Relaxed surfaces of GdFe2Si2 (I4/mmm)

Miller indices refer to the conventional cell with roughly a = 3.9 Å, c = 9.9 Å. A slab's termination, or an adsorbate's site, needn't be the most stable one. Unless it was free, the lattice is the bulk crystal's, which may come from another functional.

A (001) slab (4 Fe, 2 Gd and 4 Si atoms, net moment 13.1 μB), relaxed in RPBE with the first 6 atoms held:
10
Lattice="4.0007 0 0 0 4.0007 0 0 0 23.7894" pbc="T T F"
Si 0 0 6.549
Fe 2 0 7.576
Fe 0 2 7.576
Si 2 2 8.675
Gd 0 0 9.988
Si 2 2 11.301
Fe 2 0 12.429
Fe 0 2 12.429
Si 0 0 13.584
Gd 2 2 14.53

A (001) slab with H added as an adsorbate (8 Fe, 4 Gd, 1 H and 8 Si atoms, net moment 2.6 μB), relaxed in RPBE with the first 12 atoms held:
21
Lattice="4.0007 4.0007 0 -4.0007 4.0007 0 0 0 23.7894" pbc="T T F"
Si 0 0 6.549
Si 0 4.001 6.549
Fe 0 2 7.576
Fe -2 4.001 7.576
Fe 2 4.001 7.576
Fe 0 6.001 7.576
Si -2 2 8.675
Si 2 2 8.675
Gd 0 0 9.988
Gd 0 4.001 9.988
Si -2 2 11.301
Si 2 2 11.301
Fe 1.981 4 12.449
Fe 0 5.982 12.449
Fe 0 2.018 12.45
Fe -1.982 4 12.45
Si 4 4 13.473
Si 0 4 13.657
Gd 2.004 2.004 14.537
Gd 2 6 14.537
H 3.983 3.983 15.212

A (001) slab with H added as an adsorbate (8 Fe, 4 Gd, 1 H and 8 Si atoms, net moment 27.7 μB), relaxed in RPBE with the first 12 atoms held:
21
Lattice="4.0007 4.0007 0 -4.0007 4.0007 0 0 0 23.7894" pbc="T T F"
Gd -2 2 6.772
Gd 2 2 6.772
Si 0 0 7.723
Si 0 4.001 7.723
Fe 0 2 8.881
Fe -2 4.001 8.881
Fe 2 4.001 8.881
Fe 0 6.001 8.881
Si -2 2 9.988
Si 2 2 9.988
Gd 0 0 11.301
Gd 0 4.001 11.301
Si -1.988 2.013 12.571
Si 1.99 1.99 12.593
Fe -0.003 2.026 13.732
Fe -1.975 3.998 13.732
Fe 2.014 3.995 13.665
Fe -0.006 6.015 13.665
Si 0.011 0.011 14.695
H -1.193 2.807 14.698
Si 0.076 4.077 14.743

A (001) slab with H added as an adsorbate (8 Fe, 4 Gd, 1 H and 8 Si atoms, net moment 26.1 μB), relaxed in RPBE with the first 12 atoms held:
21
Lattice="4.0007 4.0007 0 -4.0007 4.0007 0 0 0 23.7894" pbc="T T F"
Si 0 0 6.549
Si 0 4.001 6.549
Fe 0 2 7.576
Fe -2 4.001 7.576
Fe 2 4.001 7.576
Fe 0 6.001 7.576
Si -2 2 8.675
Si 2 2 8.675
Gd 0 0 9.988
Gd 0 4.001 9.988
Si -2 2 11.301
Si 2 2 11.301
Fe 0 2 12.378
Fe -2 4.001 12.428
Fe 2 4.001 12.428
Fe 0 6.001 12.455
Si 0 0.057 13.532
Si 0 3.943 13.532
Gd -1.834 6.001 14.628
Gd 1.834 6.001 14.628
H 0 6.001 15.98
